Relaxed structures from a DFT study of CH3C adsorbed on Al-terminated Al3Ta(110)

They can include metastable forms and reference structures, such as a clean host or a free molecule. Learned potentials proposed many of the starting structures, and made any amorphous part.

A slab (Al66C2H3Ta18), relaxed in rev-vdW-DF2 with the first 48 atoms held:
89
Lattice="10.8783 0 0 -2.7196 12.8247 0 0 0 25" pbc="T T F"
Al 1.36 2.138 6
Al 4.079 2.138 6
Al 6.799 2.138 6
Al 9.518 2.138 6
Al -1.36 6.412 6
Al 1.36 6.412 6
Al 4.079 6.412 6
Al 6.799 6.412 6
Al -1.36 10.687 6
Al 1.36 10.687 6
Al 4.079 10.687 6
Al 6.799 10.687 6
Al 0 0 7.36
Ta 2.72 0 7.36
Al 5.439 0 7.36
Ta 8.159 0 7.36
Ta 0 4.275 7.36
Al 2.72 4.275 7.36
Ta 5.439 4.275 7.36
Al 8.159 4.275 7.36
Al 0 8.55 7.36
Ta 2.72 8.55 7.36
Al 5.439 8.55 7.36
Ta 8.159 8.55 7.36
Al 1.36 2.138 8.72
Al 4.079 2.138 8.72
Al 6.799 2.138 8.72
Al 9.518 2.138 8.72
Al -1.36 6.412 8.72
Al 1.36 6.412 8.72
Al 4.079 6.412 8.72
Al 6.799 6.412 8.72
Al -1.36 10.687 8.72
Al 1.36 10.687 8.72
Al 4.079 10.687 8.72
Al 6.799 10.687 8.72
Ta 0 0 10.079
Al 2.72 0 10.079
Ta 5.439 0 10.079
Al 8.159 0 10.079
Al 0 4.275 10.079
Ta 2.72 4.275 10.079
Al 5.439 4.275 10.079
Ta 8.159 4.275 10.079
Ta 0 8.55 10.079
Al 2.72 8.55 10.079
Ta 5.439 8.55 10.079
Al 8.159 8.55 10.079
Al 1.359 2.131 11.416
Al 4.081 2.13 11.416
Al 6.799 2.136 11.407
Al 9.518 2.137 11.408
Al 1.362 6.411 11.409
Al 4.08 6.409 11.411
Al 6.797 6.408 11.412
Al 9.514 6.41 11.409
Al 4.075 10.683 11.403
Al 6.802 10.683 11.402
Al -1.356 10.697 11.463
Al 1.355 10.697 11.462
Ta 8.16 0.008 12.774
Ta -0.001 4.278 12.791
Ta 5.439 4.266 12.783
Ta 2.722 8.542 12.78
Ta 8.152 8.547 12.782
Al -0.001 8.52 12.93
Ta -0.001 12.773 12.899
Al 2.721 4.26 13
Al 8.156 4.281 12.992
Al 5.437 8.543 13.004
Al 2.743 12.818 12.966
Al 8.136 12.822 12.967
Al 6.795 2.143 14.047
Al 9.521 2.145 14.048
Al 4.079 6.404 14.048
Al 4.114 10.687 14.046
Al 6.759 10.688 14.044
Al 1.359 2.133 14.066
Al 4.08 2.13 14.064
Al 1.368 6.396 14.057
Al 6.797 6.411 14.052
Al 9.507 6.402 14.062
Al -1.46 10.57 14.167
Al 1.456 10.57 14.165
C -0.002 11.696 14.852
C 0.001 12.309 16.24
H 1.839 0.14 16.389
H 3.608 0.133 16.389
H -0.001 11.56 17.05

A slab (Al66C2H3Ta18), relaxed in rev-vdW-DF2 with the first 48 atoms held:
89
Lattice="10.8783 0 0 -2.7196 12.8247 0 0 0 25" pbc="T T F"
Al 1.36 2.138 6
Al 4.079 2.138 6
Al 6.799 2.138 6
Al 9.518 2.138 6
Al -1.36 6.412 6
Al 1.36 6.412 6
Al 4.079 6.412 6
Al 6.799 6.412 6
Al -1.36 10.687 6
Al 1.36 10.687 6
Al 4.079 10.687 6
Al 6.799 10.687 6
Al 0 0 7.36
Ta 2.72 0 7.36
Al 5.439 0 7.36
Ta 8.159 0 7.36
Ta 0 4.275 7.36
Al 2.72 4.275 7.36
Ta 5.439 4.275 7.36
Al 8.159 4.275 7.36
Al 0 8.55 7.36
Ta 2.72 8.55 7.36
Al 5.439 8.55 7.36
Ta 8.159 8.55 7.36
Al 1.36 2.138 8.72
Al 4.079 2.138 8.72
Al 6.799 2.138 8.72
Al 9.518 2.138 8.72
Al -1.36 6.412 8.72
Al 1.36 6.412 8.72
Al 4.079 6.412 8.72
Al 6.799 6.412 8.72
Al -1.36 10.687 8.72
Al 1.36 10.687 8.72
Al 4.079 10.687 8.72
Al 6.799 10.687 8.72
Ta 0 0 10.079
Al 2.72 0 10.079
Ta 5.439 0 10.079
Al 8.159 0 10.079
Al 0 4.275 10.079
Ta 2.72 4.275 10.079
Al 5.439 4.275 10.079
Ta 8.159 4.275 10.079
Ta 0 8.55 10.079
Al 2.72 8.55 10.079
Ta 5.439 8.55 10.079
Al 8.159 8.55 10.079
Al 1.371 2.137 11.415
Al 4.085 2.134 11.414
Al 6.802 2.135 11.411
Al 9.527 2.144 11.412
Al 1.374 6.408 11.404
Al 4.088 6.407 11.41
Al 6.791 6.415 11.427
Al 9.515 6.407 11.403
Al -1.363 10.691 11.403
Al 1.374 10.689 11.405
Al 4.087 10.694 11.41
Al 6.79 10.688 11.425
Ta 8.166 0.019 12.778
Ta 0.018 4.306 12.8
Ta 5.443 4.263 12.777
Ta 2.792 8.549 12.779
Ta 0.015 12.787 12.798
Al 0.168 8.549 12.916
Ta 8.173 8.552 12.862
Al -0.006 0.038 12.971
Al 5.459 0.012 12.996
Al 8.151 4.247 12.968
Al 2.74 4.254 13.002
Al 5.472 8.551 13.033
Al 1.435 6.387 14.045
Al 1.436 10.707 14.047
Al 1.375 2.136 14.069
Al 4.08 2.123 14.059
Al 6.801 2.139 14.058
Al 9.534 2.152 14.066
Al 4.12 6.402 14.051
Al 6.8 6.358 14.09
Al 9.504 6.379 14.085
Al -1.375 10.721 14.079
Al 4.121 10.697 14.052
Al 6.798 10.747 14.09
C -1.24 8.552 14.37
C -1.106 8.554 15.889
H -0.062 8.557 16.249
H -1.619 7.676 16.342
H -1.624 9.432 16.339
